Relaxed point defects in YTaN2 (Pnma)

Each is one defect in a periodic cell, named by the atoms that it adds and removes. Nearby atoms may have rearranged, and its site needn't be the most stable one. Unless it was free, the lattice is the bulk crystal's, which may come from another functional.

One Ta vacancy (N48Ta23Y24), relaxed in r2SCAN:
95
Lattice="-5.65 -9.6831 0 0 -19.3661 0 11.2999 9.6831 11.0037" pbc="T T T"
N -1.482 -21.776 0.03
N -1.482 -15.343 0.03
N -1.452 -12.087 0.045
N -1.418 -8.876 0.016
N -1.452 -5.665 0.045
N -1.377 -18.559 0.129
Ta -2.366 -20.119 1.197
Ta -2.366 -17 1.197
Ta -2.355 -23.455 1.262
Ta -2.355 -13.664 1.262
Ta -2.356 -10.473 1.255
Ta -2.356 -7.279 1.255
Y 0.54 -8.876 1.449
Y 0.532 -18.559 1.536
Y 0.496 -15.352 1.501
Y 0.496 -2.4 1.501
Y 0.488 -12.126 1.554
Y 0.488 -5.626 1.554
N -0.916 -20.169 2.665
N -0.916 -16.95 2.665
N -0.92 -13.727 2.674
N -0.901 -10.477 2.655
N -0.901 -7.276 2.655
N -0.92 -4.026 2.674
N 1.915 -16.943 2.847
N 1.905 -13.734 2.815
N 1.912 -10.481 2.816
N 1.912 -7.271 2.816
N 1.905 -4.018 2.815
N 1.915 -0.809 2.847
Y 3.327 -15.337 4.017
Y 3.329 -12.104 3.983
Y 3.35 -8.876 3.963
Y 3.329 -5.649 3.983
Y 3.327 -2.415 4.017
Y 3.331 0.807 3.993
Ta 0.474 -10.495 4.225
Ta 0.474 -7.258 4.225
Ta 0.471 -20.201 4.282
Ta 0.471 -16.918 4.282
Ta 0.458 -13.72 4.256
Ta 0.458 -4.033 4.256
N 1.374 -18.559 5.411
N 1.385 -8.876 5.426
N 1.382 -21.774 5.479
N 1.382 -15.345 5.479
N 4.273 -13.729 5.549
N 1.35 -12.1 5.465
N 4.265 -10.516 5.525
N 4.265 -7.237 5.525
N 1.35 -5.652 5.465
N 4.273 -4.024 5.549
N 4.308 -0.804 5.547
N 4.308 2.418 5.547
Ta 5.186 -12.15 6.738
Ta 5.148 -8.876 6.698
Ta 5.186 -5.602 6.738
Ta 5.174 0.807 6.722
Ta 5.185 -15.313 6.765
Ta 5.185 -2.439 6.765
Y 2.314 -13.732 7.014
Y 2.317 -10.494 6.983
Y 2.317 -7.258 6.983
Y 2.314 -4.02 7.014
Y 2.282 -20.117 7.104
Y 2.282 -17.001 7.104
N 3.825 -18.559 8.07
N 3.718 -8.876 8.121
N 3.721 -15.38 8.198
N 3.745 -12.101 8.167
N 6.472 -8.876 8.179
N 3.745 -5.651 8.167
N 3.721 -2.373 8.198
N 6.565 -15.353 8.343
N 6.565 -2.399 8.343
N 6.576 0.807 8.324
N 6.569 -12.124 8.366
N 6.569 -5.629 8.366
Y 5.105 -16.993 9.512
Y 5.121 -13.736 9.497
Y 5.219 -10.457 9.467
Y 5.219 -7.295 9.467
Y 5.121 -4.017 9.497
Y 5.105 -0.759 9.512
Ta 8.032 -2.345 9.734
Ta 8.032 0.807 9.712
Ta 8.032 3.958 9.734
Ta 7.946 -12.184 9.861
Ta 7.946 -5.569 9.861
N 7.118 -13.755 10.935
N 7.118 -3.997 10.935
N 7.183 -10.674 10.97
N 7.183 -7.079 10.97
N 7.109 -0.791 10.97
N 7.109 2.404 10.97
